Relaxed structures from a DFT study of an adlayer of atomic C on Co/Si-terminated CoSi(100)

They can include metastable forms and reference structures, such as a clean host or a free molecule. Learned potentials proposed many of the starting structures, and made any amorphous part.

A slab (C8Co48Si48), relaxed in rev-vdW-DF2 with the first 48 atoms held:
104
Lattice="12.4992 0 0 -3.1248 9.3744 0 0 0 22.5" pbc="T T F"
Co 0 2.219 6
Co 6.25 2.219 6
Co 3.125 5.344 6
Co 9.374 5.344 6
Co 0 8.469 6
Co 6.25 8.469 6
Si 0.983 0 6.055
Si 7.232 0 6.055
Si 4.107 3.125 6.055
Si 10.357 3.125 6.055
Si 0.983 6.25 6.055
Si 7.232 6.25 6.055
Si 4.687 0.58 6.874
Si 10.937 0.58 6.874
Co 2.468 1.562 6.929
Co 8.718 1.562 6.929
Si 1.562 3.704 6.874
Si 7.812 3.704 6.874
Co -0.657 4.687 6.929
Co 5.593 4.687 6.929
Si -1.562 6.829 6.874
Si 4.687 6.829 6.874
Co 2.468 7.812 6.929
Co 8.718 7.812 6.929
Co 4.687 2.468 8.21
Co 10.937 2.468 8.21
Co 1.562 5.593 8.21
Co 7.812 5.593 8.21
Co -1.562 8.718 8.21
Co 4.687 8.718 8.21
Si 0.58 1.562 8.264
Si 6.829 1.562 8.264
Si 3.704 4.687 8.264
Si 9.954 4.687 8.264
Si 0.58 7.812 8.264
Si 6.829 7.812 8.264
Co 5.344 0 9.139
Co 11.594 0 9.139
Si 3.125 0.983 9.084
Si 9.374 0.983 9.084
Co 2.219 3.125 9.139
Co 8.469 3.125 9.139
Si 0 4.107 9.084
Si 6.25 4.107 9.084
Co -0.906 6.25 9.139
Co 5.344 6.25 9.139
Si 3.125 7.232 9.084
Si 9.374 7.232 9.084
Co -0.017 2.224 10.438
Co 6.265 2.2 10.434
Si 4.102 3.134 10.434
Co 9.393 5.321 10.442
Co 3.128 5.351 10.408
Co -0.001 8.468 10.402
Si 0.968 0.026 10.468
Si 10.337 3.109 10.548
Si 0.977 6.26 10.477
Si 7.24 6.266 10.5
Co 6.242 8.495 10.46
Si 4.12 9.352 10.568
Si 4.705 6.806 11.232
Si 4.69 0.523 11.298
Si 10.9 0.602 11.316
Co 2.497 1.567 11.327
Si 1.535 3.703 11.309
Si 7.791 3.774 11.28
Co 5.611 4.665 11.257
Si -1.569 6.844 11.283
Co 2.506 7.794 11.284
Co 8.736 7.816 11.277
Co 8.715 1.611 11.416
Co -0.66 4.661 11.405
Co 4.66 2.422 12.504
Co 1.663 5.611 12.553
Co -1.571 8.806 12.566
Si 6.774 1.827 12.715
Si 3.768 4.806 12.72
Co 7.967 5.758 12.678
Si 0.581 7.934 12.712
Si 0.577 1.673 12.764
Si 6.904 7.902 12.838
Co 10.879 2.38 12.886
Si 9.932 4.694 12.872
Co 4.645 8.13 13
C 2.287 1.075 13.308
Co 2.39 3.071 13.414
C -0.889 4.204 13.413
Co -0.796 6.246 13.404
Co 8.533 9.371 13.428
Co 5.62 5.951 13.535
Si 9.538 7.283 13.511
Co 2.36 9.245 13.469
Co 8.05 3.52 13.608
C 7.278 0.361 13.863
C 4.06 6.692 14.002
C 10.379 0.988 14.059
Si 5.7 3.708 14.098
C 7.074 4.996 14.081
Si 3.868 1.09 14.293
Si 8.651 1.501 14.334
Si 0.751 4.303 14.26
C 0.908 6.132 14.39
Si 2.362 7.253 14.406
C 4.099 2.904 14.483

A slab (C8Co48Si48), relaxed in rev-vdW-DF2 with the first 48 atoms held:
104
Lattice="12.4992 0 0 -3.1248 9.3744 0 0 0 22.5" pbc="T T F"
Co 0 2.219 6
Co 6.25 2.219 6
Co 3.125 5.344 6
Co 9.374 5.344 6
Co 0 8.469 6
Co 6.25 8.469 6
Si 0.983 0 6.055
Si 7.232 0 6.055
Si 4.107 3.125 6.055
Si 10.357 3.125 6.055
Si 0.983 6.25 6.055
Si 7.232 6.25 6.055
Si 4.687 0.58 6.874
Si 10.937 0.58 6.874
Co 2.468 1.562 6.929
Co 8.718 1.562 6.929
Si 1.562 3.704 6.874
Si 7.812 3.704 6.874
Co -0.657 4.687 6.929
Co 5.593 4.687 6.929
Si -1.562 6.829 6.874
Si 4.687 6.829 6.874
Co 2.468 7.812 6.929
Co 8.718 7.812 6.929
Co 4.687 2.468 8.21
Co 10.937 2.468 8.21
Co 1.562 5.593 8.21
Co 7.812 5.593 8.21
Co -1.562 8.718 8.21
Co 4.687 8.718 8.21
Si 0.58 1.562 8.264
Si 6.829 1.562 8.264
Si 3.704 4.687 8.264
Si 9.954 4.687 8.264
Si 0.58 7.812 8.264
Si 6.829 7.812 8.264
Co 5.344 0 9.139
Co 11.594 0 9.139
Si 3.125 0.983 9.084
Si 9.374 0.983 9.084
Co 2.219 3.125 9.139
Co 8.469 3.125 9.139
Si 0 4.107 9.084
Si 6.25 4.107 9.084
Co -0.906 6.25 9.139
Co 5.344 6.25 9.139
Si 3.125 7.232 9.084
Si 9.374 7.232 9.084
Co -0.008 2.216 10.447
Co 6.266 2.205 10.434
Co 3.126 5.333 10.415
Co 9.392 5.346 10.438
Co 0.005 8.475 10.413
Co 6.239 8.461 10.443
Si 0.968 0.024 10.482
Si 4.101 3.121 10.452
Si 10.348 3.153 10.51
Si 0.982 6.255 10.486
Si 7.236 6.266 10.494
Si 4.123 9.351 10.521
Si 4.672 6.812 11.244
Si 4.714 0.516 11.305
Si 10.871 0.627 11.289
Co 8.71 1.616 11.346
Si 1.545 3.673 11.327
Si 7.784 3.779 11.281
Co 5.604 4.67 11.259
Si -1.583 6.852 11.316
Co 2.537 7.792 11.277
Co 8.746 7.856 11.311
Co 2.48 1.552 11.366
Co -0.613 4.689 11.371
Co 4.692 2.383 12.523
Co 1.67 5.578 12.579
Co -1.57 8.799 12.616
Si 6.832 1.819 12.741
Co 10.843 2.549 12.692
Co 7.933 5.766 12.687
Si 6.696 7.825 12.743
Si 0.642 7.936 12.687
Si 3.786 4.736 12.752
Si 9.988 4.78 12.833
Si 0.484 1.623 12.886
Co 4.533 7.906 13.181
C 2.278 1.053 13.322
C 8.473 7.517 13.302
Co 11.391 0.01 13.385
Co 2.401 3.013 13.449
C -0.813 4.204 13.357
Co -0.712 6.224 13.422
Co 8.233 3.436 13.527
Co 2.446 9.207 13.498
Co 5.637 5.777 13.617
C 7.495 0.331 13.698
Si 9.26 1.075 13.65
C 7.144 4.802 14.024
Si 5.763 3.551 14.194
C 4.11 6.473 14.224
Si -2.428 7.42 14.189
Si 3.884 1.017 14.289
Si 0.787 4.257 14.302
C 0.969 6.075 14.442
Si 2.426 7.173 14.415
C 4.103 2.83 14.505

A slab (C8Co48Si48), relaxed in rev-vdW-DF2 with the first 48 atoms held:
104
Lattice="12.4992 0 0 -3.1248 9.3744 0 0 0 22.5" pbc="T T F"
Co 0 2.219 6
Co 6.25 2.219 6
Co 3.125 5.344 6
Co 9.374 5.344 6
Co 0 8.469 6
Co 6.25 8.469 6
Si 0.983 0 6.055
Si 7.232 0 6.055
Si 4.107 3.125 6.055
Si 10.357 3.125 6.055
Si 0.983 6.25 6.055
Si 7.232 6.25 6.055
Si 4.687 0.58 6.874
Si 10.937 0.58 6.874
Co 2.468 1.562 6.929
Co 8.718 1.562 6.929
Si 1.562 3.704 6.874
Si 7.812 3.704 6.874
Co -0.657 4.687 6.929
Co 5.593 4.687 6.929
Si -1.562 6.829 6.874
Si 4.687 6.829 6.874
Co 2.468 7.812 6.929
Co 8.718 7.812 6.929
Co 4.687 2.468 8.21
Co 10.937 2.468 8.21
Co 1.562 5.593 8.21
Co 7.812 5.593 8.21
Co -1.562 8.718 8.21
Co 4.687 8.718 8.21
Si 0.58 1.562 8.264
Si 6.829 1.562 8.264
Si 3.704 4.687 8.264
Si 9.954 4.687 8.264
Si 0.58 7.812 8.264
Si 6.829 7.812 8.264
Co 5.344 0 9.139
Co 11.594 0 9.139
Si 3.125 0.983 9.084
Si 9.374 0.983 9.084
Co 2.219 3.125 9.139
Co 8.469 3.125 9.139
Si 0 4.107 9.084
Si 6.25 4.107 9.084
Co -0.906 6.25 9.139
Co 5.344 6.25 9.139
Si 3.125 7.232 9.084
Si 9.374 7.232 9.084
Co 6.271 2.23 10.387
Co 3.125 5.329 10.404
Co 9.39 5.356 10.441
Co -0.005 8.45 10.442
Co 6.27 8.505 10.402
Si 0.976 0.025 10.495
Si 7.241 0.058 10.476
Co -0.002 2.212 10.451
Si 4.098 3.107 10.48
Si 10.35 3.167 10.466
Si 0.982 6.259 10.47
Si 7.24 6.269 10.49
Si 4.681 0.511 11.301
Si 10.882 0.652 11.308
Si 1.552 3.692 11.322
Si 7.737 3.814 11.261
Co 5.609 4.647 11.274
Co -0.598 4.681 11.321
Si -1.548 6.839 11.325
Si 4.686 6.768 11.278
Co 2.516 7.791 11.325
Co 8.738 7.874 11.294
Co 2.462 1.526 11.402
Co 8.64 1.694 11.464
Co 4.779 2.354 12.519
Co 4.758 8.63 12.492
Co 1.64 5.68 12.582
Co 10.724 2.575 12.654
Si 3.76 4.79 12.747
Co 7.973 5.875 12.737
Si 6.84 7.896 12.681
Co -1.746 8.704 12.713
Si 9.963 4.849 12.787
Si 0.512 7.876 12.848
Si 0.453 1.716 12.905
Si 6.95 1.542 13.064
C 8.985 7.698 13.204
C -0.863 4.155 13.308
C 2.343 7.292 13.286
Co 11.459 0.028 13.43
C 2.174 1.053 13.358
C 9.131 1.935 13.398
Co 2.385 3.071 13.429
Co -0.768 6.105 13.43
Co 2.314 9.219 13.418
Co 8.092 3.531 13.469
Co 5.57 6.048 13.461
Si 5.726 3.751 14.033
C 7.044 5.057 14.064
Si 3.811 1.103 14.245
Si 0.723 4.37 14.203
Si 9.228 0.336 14.292
Si 3.93 7.401 14.289
C 4.262 9.26 14.33
C 4.142 2.908 14.432
Si 10.051 7.033 14.577

A slab (C8Co48Si48), relaxed in rev-vdW-DF2 with the first 48 atoms held:
104
Lattice="12.4992 0 0 -3.1248 9.3744 0 0 0 22.5" pbc="T T F"
Co 0 2.219 6
Co 6.25 2.219 6
Co 3.125 5.344 6
Co 9.374 5.344 6
Co 0 8.469 6
Co 6.25 8.469 6
Si 0.983 0 6.055
Si 7.232 0 6.055
Si 4.107 3.125 6.055
Si 10.357 3.125 6.055
Si 0.983 6.25 6.055
Si 7.232 6.25 6.055
Si 4.687 0.58 6.874
Si 10.937 0.58 6.874
Co 2.468 1.562 6.929
Co 8.718 1.562 6.929
Si 1.562 3.704 6.874
Si 7.812 3.704 6.874
Co -0.657 4.687 6.929
Co 5.593 4.687 6.929
Si -1.562 6.829 6.874
Si 4.687 6.829 6.874
Co 2.468 7.812 6.929
Co 8.718 7.812 6.929
Co 4.687 2.468 8.21
Co 10.937 2.468 8.21
Co 1.562 5.593 8.21
Co 7.812 5.593 8.21
Co -1.562 8.718 8.21
Co 4.687 8.718 8.21
Si 0.58 1.562 8.264
Si 6.829 1.562 8.264
Si 3.704 4.687 8.264
Si 9.954 4.687 8.264
Si 0.58 7.812 8.264
Si 6.829 7.812 8.264
Co 5.344 0 9.139
Co 11.594 0 9.139
Si 3.125 0.983 9.084
Si 9.374 0.983 9.084
Co 2.219 3.125 9.139
Co 8.469 3.125 9.139
Si 0 4.107 9.084
Si 6.25 4.107 9.084
Co -0.906 6.25 9.139
Co 5.344 6.25 9.139
Si 3.125 7.232 9.084
Si 9.374 7.232 9.084
Co 0.019 2.221 10.44
Co 6.269 2.22 10.441
Co 3.107 5.348 10.404
Co 9.357 5.348 10.404
Co 0.002 8.455 10.423
Co 6.252 8.455 10.423
Si 0.976 0.025 10.478
Si 7.225 0.025 10.478
Si 4.112 3.13 10.493
Si 10.362 3.13 10.493
Si 0.958 6.235 10.506
Si 7.208 6.235 10.505
Si 4.659 0.541 11.306
Si 10.908 0.541 11.307
Si 1.542 3.721 11.273
Si 7.791 3.721 11.273
Co -0.643 4.675 11.293
Co 5.606 4.675 11.293
Si -1.571 6.85 11.291
Si 4.678 6.85 11.291
Co 2.496 7.768 11.338
Co 8.745 7.768 11.338
Co 2.508 1.604 11.357
Co 8.758 1.604 11.357
Co 4.777 2.427 12.601
Co 11.026 2.426 12.601
Si 3.709 4.924 12.644
Si 9.958 4.925 12.644
Co -1.57 8.811 12.602
Co 4.68 8.812 12.602
Si 0.474 7.912 12.75
Si 0.551 1.581 12.79
Si 6.801 1.581 12.79
Co 1.489 5.486 12.76
Co 7.738 5.487 12.76
Si 6.724 7.912 12.75
C 2.118 7.252 13.329
C 8.368 7.252 13.328
C 2.242 1.164 13.361
C 8.492 1.164 13.361
Co -0.931 6.239 13.448
Co 5.318 6.238 13.447
Co 2.238 9.204 13.398
Co 8.488 9.203 13.398
Co 2.454 3.188 13.454
Co 8.704 3.189 13.454
C 1.041 4.134 13.945
C 7.291 4.134 13.945
Si -0.787 4.129 14.186
Si 5.463 4.129 14.186
Si 3.712 7.488 14.197
Si 9.961 7.488 14.198
Si 3.839 1.124 14.308
Si 10.089 1.124 14.308
C 4.123 2.92 14.488
C 10.373 2.92 14.488

A slab (C10Co48Si48), relaxed in rev-vdW-DF2 with the first 48 atoms held:
106
Lattice="12.4992 0 0 -3.1248 9.3744 0 0 0 22.5" pbc="T T F"
Co 0 2.219 6
Co 6.25 2.219 6
Co 3.125 5.344 6
Co 9.374 5.344 6
Co 0 8.469 6
Co 6.25 8.469 6
Si 0.983 0 6.055
Si 7.232 0 6.055
Si 4.107 3.125 6.055
Si 10.357 3.125 6.055
Si 0.983 6.25 6.055
Si 7.232 6.25 6.055
Si 4.687 0.58 6.874
Si 10.937 0.58 6.874
Co 2.468 1.562 6.929
Co 8.718 1.562 6.929
Si 1.562 3.704 6.874
Si 7.812 3.704 6.874
Co -0.657 4.687 6.929
Co 5.593 4.687 6.929
Si -1.562 6.829 6.874
Si 4.687 6.829 6.874
Co 2.468 7.812 6.929
Co 8.718 7.812 6.929
Co 4.687 2.468 8.21
Co 10.937 2.468 8.21
Co 1.562 5.593 8.21
Co 7.812 5.593 8.21
Co -1.562 8.718 8.21
Co 4.687 8.718 8.21
Si 0.58 1.562 8.264
Si 6.829 1.562 8.264
Si 3.704 4.687 8.264
Si 9.954 4.687 8.264
Si 0.58 7.812 8.264
Si 6.829 7.812 8.264
Co 5.344 0 9.139
Co 11.594 0 9.139
Si 3.125 0.983 9.084
Si 9.374 0.983 9.084
Co 2.219 3.125 9.139
Co 8.469 3.125 9.139
Si 0 4.107 9.084
Si 6.25 4.107 9.084
Co -0.906 6.25 9.139
Co 5.344 6.25 9.139
Si 3.125 7.232 9.084
Si 9.374 7.232 9.084
Co 0.002 2.232 10.437
Co 3.109 5.307 10.411
Co 9.385 5.386 10.442
Co -0.017 8.473 10.405
Si 0.949 0.008 10.516
Co 6.299 2.179 10.482
Si 4.115 3.096 10.459
Si 10.355 3.203 10.463
Si 0.983 6.247 10.483
Si 7.24 6.262 10.489
Co 6.221 8.479 10.46
Si 7.254 0.001 10.581
Si 10.89 0.659 11.191
Co 5.606 4.658 11.241
Si 4.646 6.777 11.193
Co 2.507 7.791 11.247
Si 4.709 0.516 11.317
Si 1.544 3.688 11.326
Si 7.778 3.77 11.293
Co -0.615 4.744 11.345
Si -1.588 6.894 11.275
Co 2.471 1.512 11.383
Co 8.662 7.886 11.383
Co 8.782 1.663 11.514
Co 4.704 2.375 12.55
Co 10.889 2.754 12.63
Co 1.667 5.595 12.609
Si 0.644 7.925 12.642
Si 3.776 4.712 12.731
Co 7.911 5.729 12.705
Si 6.639 7.703 12.714
Si 9.985 4.938 12.795
Co -1.626 8.645 12.777
Si 0.51 1.692 12.858
Si 6.851 1.714 12.881
Co 4.458 7.895 13.056
Co 11.214 0.477 13.317
C 2.197 1.026 13.333
Co 2.39 3.016 13.427
C -0.828 4.337 13.356
C 9.61 1.764 13.474
Co 8.337 3.391 13.488
Co -0.695 6.329 13.516
Co 5.603 5.72 13.601
Co 2.303 9.134 13.557
C 7.2 0.2 13.948
Si 8.761 7.598 13.858
C 7.136 4.725 14.011
C 4.026 6.447 14.099
C -1.943 7.407 14.12
Si 5.722 3.521 14.249
Si 3.792 0.99 14.266
Si 0.774 4.227 14.307
Si 8.964 0.29 14.41
C 7.255 8.487 14.407
C 4.057 2.789 14.528
C 0.969 6.015 14.504
Si 2.379 7.157 14.497

A slab (C10Co48Si48), relaxed in rev-vdW-DF2 with the first 48 atoms held:
106
Lattice="12.4992 0 0 -3.1248 9.3744 0 0 0 22.5" pbc="T T F"
Co 0 2.219 6
Co 6.25 2.219 6
Co 3.125 5.344 6
Co 9.374 5.344 6
Co 0 8.469 6
Co 6.25 8.469 6
Si 0.983 0 6.055
Si 7.232 0 6.055
Si 4.107 3.125 6.055
Si 10.357 3.125 6.055
Si 0.983 6.25 6.055
Si 7.232 6.25 6.055
Si 4.687 0.58 6.874
Si 10.937 0.58 6.874
Co 2.468 1.562 6.929
Co 8.718 1.562 6.929
Si 1.562 3.704 6.874
Si 7.812 3.704 6.874
Co -0.657 4.687 6.929
Co 5.593 4.687 6.929
Si -1.562 6.829 6.874
Si 4.687 6.829 6.874
Co 2.468 7.812 6.929
Co 8.718 7.812 6.929
Co 4.687 2.468 8.21
Co 10.937 2.468 8.21
Co 1.562 5.593 8.21
Co 7.812 5.593 8.21
Co -1.562 8.718 8.21
Co 4.687 8.718 8.21
Si 0.58 1.562 8.264
Si 6.829 1.562 8.264
Si 3.704 4.687 8.264
Si 9.954 4.687 8.264
Si 0.58 7.812 8.264
Si 6.829 7.812 8.264
Co 5.344 0 9.139
Co 11.594 0 9.139
Si 3.125 0.983 9.084
Si 9.374 0.983 9.084
Co 2.219 3.125 9.139
Co 8.469 3.125 9.139
Si 0 4.107 9.084
Si 6.25 4.107 9.084
Co -0.906 6.25 9.139
Co 5.344 6.25 9.139
Si 3.125 7.232 9.084
Si 9.374 7.232 9.084
Co 3.125 5.316 10.393
Co 6.234 8.437 10.44
Co -0.018 8.498 10.401
Si 0.951 0.023 10.515
Co 0.011 2.23 10.456
Co 6.259 2.192 10.455
Si 4.112 3.108 10.462
Si 10.357 3.165 10.498
Co 9.378 5.369 10.483
Si 7.25 6.224 10.548
Si 0.986 6.264 10.477
Si 4.088 9.359 10.533
Si 7.83 3.673 11.239
Si 4.696 6.735 11.207
Si 4.686 0.591 11.326
Si 10.897 0.656 11.257
Co 8.715 1.518 11.343
Si 1.543 3.749 11.329
Co 5.64 4.668 11.26
Co -0.596 4.764 11.336
Si -1.601 6.901 11.264
Co 2.443 7.824 11.25
Co 2.481 1.549 11.394
Co 8.678 7.877 11.384
Co 4.747 2.505 12.594
Co 1.791 5.762 12.63
Co 4.521 8.375 12.641
Co 11.03 2.691 12.668
Si 3.801 4.735 12.664
Si 6.746 8.045 12.7
Si 0.589 8.052 12.666
Co -1.648 8.695 12.742
Si 0.533 1.623 12.823
Si 9.903 4.885 12.816
Si 6.849 1.779 12.886
Co 7.66 5.036 13.006
C -0.838 4.405 13.287
C 2.193 1.068 13.391
Co 2.374 3.092 13.408
C 3.626 6.668 13.435
Co 8.744 2.912 13.521
Co -0.759 6.384 13.452
Co 11.14 0.435 13.561
Co 5.421 6.14 13.56
Co 2.261 9.329 13.561
Si 8.856 0.578 13.918
C 7.229 6.623 13.892
C -2.189 7.332 13.874
C 7.133 3.565 14.009
C 7.109 0.274 14.118
C 10.16 1.923 14.096
Si 0.765 4.351 14.241
Si 3.783 1.188 14.319
Si 8.59 7.789 14.379
C 4.027 2.997 14.461
Si 5.468 4.138 14.544
C 0.908 6.145 14.493
Si 2.28 7.348 14.507

A slab (C10Co48Si48), relaxed in rev-vdW-DF2 with the first 48 atoms held:
106
Lattice="12.4992 0 0 -3.1248 9.3744 0 0 0 22.5" pbc="T T F"
Co 0 2.219 6
Co 6.25 2.219 6
Co 3.125 5.344 6
Co 9.374 5.344 6
Co 0 8.469 6
Co 6.25 8.469 6
Si 0.983 0 6.055
Si 7.232 0 6.055
Si 4.107 3.125 6.055
Si 10.357 3.125 6.055
Si 0.983 6.25 6.055
Si 7.232 6.25 6.055
Si 4.687 0.58 6.874
Si 10.937 0.58 6.874
Co 2.468 1.562 6.929
Co 8.718 1.562 6.929
Si 1.562 3.704 6.874
Si 7.812 3.704 6.874
Co -0.657 4.687 6.929
Co 5.593 4.687 6.929
Si -1.562 6.829 6.874
Si 4.687 6.829 6.874
Co 2.468 7.812 6.929
Co 8.718 7.812 6.929
Co 4.687 2.468 8.21
Co 10.937 2.468 8.21
Co 1.562 5.593 8.21
Co 7.812 5.593 8.21
Co -1.562 8.718 8.21
Co 4.687 8.718 8.21
Si 0.58 1.562 8.264
Si 6.829 1.562 8.264
Si 3.704 4.687 8.264
Si 9.954 4.687 8.264
Si 0.58 7.812 8.264
Si 6.829 7.812 8.264
Co 5.344 0 9.139
Co 11.594 0 9.139
Si 3.125 0.983 9.084
Si 9.374 0.983 9.084
Co 2.219 3.125 9.139
Co 8.469 3.125 9.139
Si 0 4.107 9.084
Si 6.25 4.107 9.084
Co -0.906 6.25 9.139
Co 5.344 6.25 9.139
Si 3.125 7.232 9.084
Si 9.374 7.232 9.084
Co 0.011 2.23 10.442
Co 3.105 5.305 10.389
Co -0.025 8.492 10.401
Co 6.223 8.463 10.439
Si 0.944 0.011 10.527
Co 6.294 2.198 10.476
Si 4.122 3.095 10.466
Si 10.367 3.183 10.458
Co 9.386 5.367 10.456
Si 7.242 6.223 10.514
Si 0.979 6.256 10.481
Si 7.227 0.025 10.561
Si 10.912 0.605 11.212
Co 5.646 4.659 11.247
Si 4.65 6.751 11.191
Co 2.437 7.821 11.236
Si 4.697 0.58 11.33
Si 1.539 3.741 11.33
Si 7.82 3.721 11.286
Co -0.585 4.749 11.339
Si -1.594 6.901 11.28
Co 2.473 1.536 11.393
Co 8.649 7.812 11.426
Co 8.8 1.56 11.456
Co 4.731 2.466 12.609
Co 10.953 2.706 12.601
Si 3.736 4.699 12.595
Si 0.587 8.031 12.649
Co 4.471 8.411 12.64
Co 1.766 5.785 12.665
Si 6.643 7.707 12.682
Si 9.961 4.93 12.758
Co -1.654 8.679 12.798
Si 0.526 1.697 12.855
Si 6.854 1.794 12.923
Co 7.765 5.473 12.864
C -0.844 4.348 13.33
Co 11.302 0.371 13.351
C 2.196 1.051 13.369
C 9.739 1.575 13.373
Co 2.371 3.06 13.41
Co 8.634 3.16 13.402
Co 5.234 6.101 13.422
Co -0.746 6.358 13.483
C 3.546 6.738 13.468
Co 2.246 9.29 13.565
C 7.217 4.068 14
Si 8.643 7.334 13.969
C 7.126 0.328 14.098
C -2.019 7.434 14.088
Si 8.928 0.182 14.318
Si 3.776 1.133 14.329
Si 0.774 4.312 14.263
Si 5.403 4.096 14.355
C 7.239 8.408 14.439
C 4.02 2.922 14.528
C 0.903 6.094 14.538
Si 2.215 7.355 14.587

A slab (C12Co48Si48), relaxed in rev-vdW-DF2 with the first 48 atoms held:
108
Lattice="12.4992 0 0 -3.1248 9.3744 0 0 0 22.5" pbc="T T F"
Co 0 2.219 6
Co 6.25 2.219 6
Co 3.125 5.344 6
Co 9.374 5.344 6
Co 0 8.469 6
Co 6.25 8.469 6
Si 0.983 0 6.055
Si 7.232 0 6.055
Si 4.107 3.125 6.055
Si 10.357 3.125 6.055
Si 0.983 6.25 6.055
Si 7.232 6.25 6.055
Si 4.687 0.58 6.874
Si 10.937 0.58 6.874
Co 2.468 1.562 6.929
Co 8.718 1.562 6.929
Si 1.562 3.704 6.874
Si 7.812 3.704 6.874
Co -0.657 4.687 6.929
Co 5.593 4.687 6.929
Si -1.562 6.829 6.874
Si 4.687 6.829 6.874
Co 2.468 7.812 6.929
Co 8.718 7.812 6.929
Co 4.687 2.468 8.21
Co 10.937 2.468 8.21
Co 1.562 5.593 8.21
Co 7.812 5.593 8.21
Co -1.562 8.718 8.21
Co 4.687 8.718 8.21
Si 0.58 1.562 8.264
Si 6.829 1.562 8.264
Si 3.704 4.687 8.264
Si 9.954 4.687 8.264
Si 0.58 7.812 8.264
Si 6.829 7.812 8.264
Co 5.344 0 9.139
Co 11.594 0 9.139
Si 3.125 0.983 9.084
Si 9.374 0.983 9.084
Co 2.219 3.125 9.139
Co 8.469 3.125 9.139
Si 0 4.107 9.084
Si 6.25 4.107 9.084
Co -0.906 6.25 9.139
Co 5.344 6.25 9.139
Si 3.125 7.232 9.084
Si 9.374 7.232 9.084
Co 3.108 5.344 10.359
Co 9.325 5.342 10.422
Co 0.027 8.468 10.423
Si 0.994 0.018 10.492
Si 7.25 0.004 10.46
Co 0.007 2.205 10.461
Co 6.233 2.241 10.466
Si 4.112 3.147 10.508
Si 10.364 3.116 10.469
Si 0.962 6.245 10.478
Co 6.283 8.415 10.454
Si 7.196 6.218 10.591
Si -1.626 6.92 11.211
Si 4.722 0.499 11.3
Si 10.971 0.475 11.323
Co 2.539 1.612 11.325
Co 8.784 1.572 11.267
Si 1.521 3.753 11.268
Si 7.742 3.754 11.26
Co -0.7 4.724 11.288
Si 4.681 6.893 11.284
Co 2.464 7.734 11.381
Co 8.717 7.753 11.445
Co 5.46 4.714 11.581
Co 10.823 2.264 12.635
Si 3.246 5.295 12.562
Co -1.328 8.945 12.623
Co 4.836 8.888 12.59
Si 6.907 1.649 12.685
Si 0.691 1.714 12.736
Si 9.905 4.751 12.665
Co 4.545 2.179 12.786
Si 0.642 7.735 12.84
Co 1.051 5.439 12.852
Co 7.737 5.476 12.91
Si 6.686 7.589 12.944
C 9.002 1.312 13.22
C 2.778 1.279 13.287
Co 8.484 3.119 13.321
C -0.785 4.67 13.308
Co 2.284 3.221 13.424
C 4.261 4.036 13.421
Co -1.23 6.545 13.358
Co 12.059 0.003 13.546
Co 2.57 9.366 13.579
Co 4.569 6.591 13.713
C -2.371 7.971 13.764
C 7.136 4.111 13.945
C 3.79 8.135 13.862
C 11.723 1.82 14.421
Si 0.12 3.513 14.428
Si 8.602 7.032 14.392
C 7.429 8.464 14.493
C 5.249 1.614 14.6
Si 5.532 3.446 14.587
Si 2.27 6.425 14.64
C 1.288 8.136 14.557
Si 10.128 0.873 14.661
C 1.587 4.635 14.673
Si 3.761 0.52 14.777

A slab (C12Co48Si48), relaxed in rev-vdW-DF2 with the first 48 atoms held:
108
Lattice="12.4992 0 0 -3.1248 9.3744 0 0 0 22.5" pbc="T T F"
Co 0 2.219 6
Co 6.25 2.219 6
Co 3.125 5.344 6
Co 9.374 5.344 6
Co 0 8.469 6
Co 6.25 8.469 6
Si 0.983 0 6.055
Si 7.232 0 6.055
Si 4.107 3.125 6.055
Si 10.357 3.125 6.055
Si 0.983 6.25 6.055
Si 7.232 6.25 6.055
Si 4.687 0.58 6.874
Si 10.937 0.58 6.874
Co 2.468 1.562 6.929
Co 8.718 1.562 6.929
Si 1.562 3.704 6.874
Si 7.812 3.704 6.874
Co -0.657 4.687 6.929
Co 5.593 4.687 6.929
Si -1.562 6.829 6.874
Si 4.687 6.829 6.874
Co 2.468 7.812 6.929
Co 8.718 7.812 6.929
Co 4.687 2.468 8.21
Co 10.937 2.468 8.21
Co 1.562 5.593 8.21
Co 7.812 5.593 8.21
Co -1.562 8.718 8.21
Co 4.687 8.718 8.21
Si 0.58 1.562 8.264
Si 6.829 1.562 8.264
Si 3.704 4.687 8.264
Si 9.954 4.687 8.264
Si 0.58 7.812 8.264
Si 6.829 7.812 8.264
Co 5.344 0 9.139
Co 11.594 0 9.139
Si 3.125 0.983 9.084
Si 9.374 0.983 9.084
Co 2.219 3.125 9.139
Co 8.469 3.125 9.139
Si 0 4.107 9.084
Si 6.25 4.107 9.084
Co -0.906 6.25 9.139
Co 5.344 6.25 9.139
Si 3.125 7.232 9.084
Si 9.374 7.232 9.084
Co 3.097 5.343 10.416
Co 9.35 5.324 10.399
Co 0.026 8.469 10.436
Co 6.27 8.491 10.419
Si 7.239 0.025 10.497
Co 0.014 2.208 10.47
Co 6.242 2.2 10.458
Si 4.099 3.123 10.477
Si 10.373 3.126 10.471
Si 0.976 6.237 10.542
Si 7.214 6.264 10.472
Si -2.122 9.373 10.482
Si 7.745 3.731 11.247
Si -1.607 6.853 11.23
Si 4.618 6.936 11.211
Si 4.72 0.508 11.331
Si 10.985 0.524 11.305
Co 8.789 1.61 11.34
Si 1.502 3.78 11.282
Co 5.542 4.729 11.303
Co 8.698 7.776 11.341
Co 2.524 1.553 11.385
Co -0.656 4.707 11.382
Co 2.441 7.769 11.42
Si 9.688 4.876 12.6
Co -1.471 8.661 12.59
Co 4.917 8.927 12.619
Si 0.677 1.513 12.743
Si 6.921 1.698 12.743
Co 4.564 2.326 12.653
Co 10.821 2.284 12.7
Si 3.653 4.802 12.69
Co 7.435 5.492 12.744
Si 6.898 7.782 12.801
Si 0.548 7.723 12.922
Co 1.476 5.543 13.001
C 9.087 1.357 13.292
C 2.909 1.462 13.322
C -1.141 4.326 13.281
C 5.553 4.709 13.28
Co 5.059 6.542 13.34
Co 2.183 3.168 13.363
Co 8.485 3.18 13.396
Co -1.261 6.274 13.394
Co 8.912 9.164 13.605
Co 2.705 9.36 13.559
C -2.499 7.655 13.769
C 3.905 7.949 13.794
C 5.535 1.876 14.418
Si -0.092 3.3 14.402
Si 6.455 3.584 14.432
C 11.715 1.581 14.493
C 1.418 4.342 14.472
Si 8.45 6.598 14.513
Si 2.379 7.04 14.482
C 7.984 4.72 14.589
C 7.443 8.213 14.581
C 1.215 8.476 14.556
Si 10.13 0.642 14.719
Si 3.972 0.883 14.731
